Relaxed structures: R-3m Sb2Te3(0001) on R-3c Ga2O3(0001)

4 cells of Sb2Te3(0001) on 3 of Ga2O3(0001), with [11-20] along [10-10]; the film is strained by +0.8% and +0.8% in the plane and −1.0% along its normal. The learned potential PET-MAD placed the film on the substrate, for up to three pairs of terminations. DFT then relaxed up to 6 Å on each side of the interface, with the rest of the substrate held and the rest of the film rigid, and the same atoms of each slab alone.

The strained slab of R-3m Sb2Te3(0001) alone (24 Sb and 36 Te atoms), relaxed in r2SCAN+rVV10:
60
Lattice="0 8.6351 0 -7.4782 -4.3175 0 0 0 40.96" pbc="T T F"
Te -5.564 -0.538 6.569
Te -1.827 1.619 6.57
Te -5.563 3.777 6.572
Te -1.83 5.938 6.57
Sb -4.314 1.62 8.249
Sb -0.577 3.781 8.245
Sb -4.317 5.941 8.248
Sb -0.578 8.098 8.247
Te -6.814 -2.695 10.207
Te -3.074 -0.538 10.209
Te -6.813 1.622 10.209
Te -3.073 3.781 10.207
Sb -5.568 -0.536 12.16
Sb -1.829 1.623 12.16
Sb -5.568 3.781 12.16
Sb -1.829 5.94 12.16
Te -4.323 1.62 13.847
Te -0.584 3.779 13.847
Te -4.323 5.938 13.847
Te -0.584 8.096 13.847
Te -6.81 -2.696 16.84
Te -3.071 -0.537 16.84
Te -6.81 1.621 16.84
Te -3.071 3.78 16.84
Sb -5.564 -0.536 18.523
Sb -1.825 1.622 18.523
Sb -5.564 3.781 18.523
Sb -1.825 5.94 18.523
Te -4.319 1.621 20.48
Te -0.579 3.779 20.48
Te -4.319 5.938 20.48
Te -0.579 8.097 20.48
Sb -6.814 -2.695 22.439
Sb -3.075 -0.536 22.439
Sb -6.814 1.623 22.439
Sb -3.075 3.781 22.439
Te -5.569 -0.539 24.126
Te -1.83 1.62 24.126
Te -5.569 3.779 24.126
Te -1.83 5.938 24.126
Te -4.317 1.621 27.119
Te -0.578 3.78 27.119
Te -4.317 5.939 27.119
Te -0.578 8.098 27.119
Sb -6.81 -2.695 28.802
Sb -3.071 -0.536 28.802
Sb -6.81 1.622 28.802
Sb -3.071 3.781 28.802
Te -5.564 -0.537 30.754
Te -1.825 1.622 30.754
Te -5.564 3.781 30.754
Te -1.825 5.94 30.754
Sb -4.317 1.626 32.713
Sb -0.578 3.785 32.713
Sb -4.317 5.944 32.713
Sb -0.578 8.102 32.713
Te -6.811 -2.698 34.391
Te -3.072 -0.539 34.391
Te -6.811 1.62 34.391
Te -3.072 3.778 34.391
